Relaxed structures from a DFT study of a single Co adatom on Co(0001) with Ru in a quarter of its top layer

They can include metastable forms and reference structures, such as a clean host or a free molecule. Learned potentials proposed many of the starting structures, and made any amorphous part.

A clean slab (Co60Ru4, net moment 111.5 μB), relaxed in r2SCAN+rVV10 with the first 32 atoms held:
64
Lattice="9.8556 0 0 4.9278 8.5352 0 0 0 21.5" pbc="T T F"
Co 0 0 2
Co 2.464 0 2
Co 4.928 0 2
Co 7.392 0 2
Co 1.232 2.134 2
Co 3.696 2.134 2
Co 6.16 2.134 2
Co 8.624 2.134 2
Co 2.464 4.268 2
Co 4.928 4.268 2
Co 7.392 4.268 2
Co 9.856 4.268 2
Co 3.696 6.401 2
Co 6.16 6.401 2
Co 8.624 6.401 2
Co 11.088 6.401 2
Co 2.464 1.423 4.003
Co 4.928 1.423 4.003
Co 7.392 1.423 4.003
Co 9.856 1.423 4.003
Co 3.696 3.556 4.003
Co 6.16 3.556 4.003
Co 8.624 3.556 4.003
Co 11.088 3.556 4.003
Co 4.928 5.69 4.003
Co 7.392 5.69 4.003
Co 9.856 5.69 4.003
Co 12.319 5.69 4.003
Co 6.16 7.824 4.003
Co 8.624 7.824 4.003
Co 11.088 7.824 4.003
Co 13.551 7.824 4.003
Co 0 0 6.083
Co 4.928 0 6.083
Co 3.701 2.136 6.056
Co 6.155 2.136 6.056
Co 8.628 2.136 6.056
Co 11.083 2.136 6.056
Co 2.464 4.268 6.083
Co 4.928 4.262 6.056
Co 7.392 4.268 6.083
Co 9.856 4.262 6.056
Co 6.165 6.404 6.056
Co 8.619 6.404 6.056
Co 11.092 6.404 6.056
Co 13.547 6.404 6.056
Co 7.392 8.53 6.056
Co 12.319 8.53 6.056
Co 4.928 1.428 8.012
Co 9.856 1.428 8.012
Co 3.701 3.553 8.012
Co 6.155 3.553 8.012
Co 8.629 3.553 8.012
Co 11.082 3.553 8.012
Co 7.392 5.696 8.012
Co 12.32 5.696 8.012
Co 6.165 7.821 8.012
Co 8.619 7.821 8.012
Co 11.093 7.821 8.012
Co 13.546 7.821 8.012
Ru 2.464 1.423 8.121
Ru 7.392 1.423 8.121
Ru 4.928 5.69 8.121
Ru 9.856 5.69 8.121

A clean slab (Co60Ru4, net moment 108.1 μB), relaxed in RPBE with the first 32 atoms held:
64
Lattice="10.0624 0 0 5.0312 8.7143 0 0 0 21.9511" pbc="T T F"
Co 0 0 2.042
Co 2.516 0 2.042
Co 5.031 0 2.042
Co 7.547 0 2.042
Co 1.258 2.179 2.042
Co 3.773 2.179 2.042
Co 6.289 2.179 2.042
Co 8.805 2.179 2.042
Co 2.516 4.357 2.042
Co 5.031 4.357 2.042
Co 7.547 4.357 2.042
Co 10.062 4.357 2.042
Co 3.773 6.536 2.042
Co 6.289 6.536 2.042
Co 8.805 6.536 2.042
Co 11.32 6.536 2.042
Co 2.516 1.452 4.087
Co 5.031 1.452 4.087
Co 7.547 1.452 4.087
Co 10.062 1.452 4.087
Co 3.773 3.631 4.087
Co 6.289 3.631 4.087
Co 8.805 3.631 4.087
Co 11.32 3.631 4.087
Co 5.031 5.809 4.087
Co 7.547 5.809 4.087
Co 10.062 5.809 4.087
Co 12.578 5.809 4.087
Co 6.289 7.988 4.087
Co 8.805 7.988 4.087
Co 11.32 7.988 4.087
Co 13.836 7.988 4.087
Co 0 0 6.192
Co 5.031 0 6.192
Co 3.779 2.182 6.169
Co 6.284 2.182 6.169
Co 8.81 2.182 6.169
Co 11.315 2.182 6.169
Co 2.516 4.357 6.192
Co 5.031 4.351 6.169
Co 7.547 4.357 6.192
Co 10.062 4.351 6.169
Co 6.294 6.539 6.169
Co 8.799 6.539 6.169
Co 11.326 6.539 6.169
Co 13.83 6.539 6.169
Co 7.547 8.708 6.169
Co 12.578 8.708 6.169
Co 5.031 1.457 8.167
Co 10.062 1.457 8.167
Co 3.777 3.629 8.167
Co 6.285 3.629 8.167
Co 8.808 3.629 8.167
Co 11.316 3.629 8.167
Co 7.547 5.814 8.167
Co 12.578 5.814 8.167
Co 6.293 7.986 8.167
Co 8.801 7.986 8.167
Co 11.324 7.986 8.167
Co 13.832 7.986 8.167
Ru 2.516 1.452 8.257
Ru 7.547 1.452 8.257
Ru 5.031 5.809 8.257
Ru 10.062 5.809 8.257
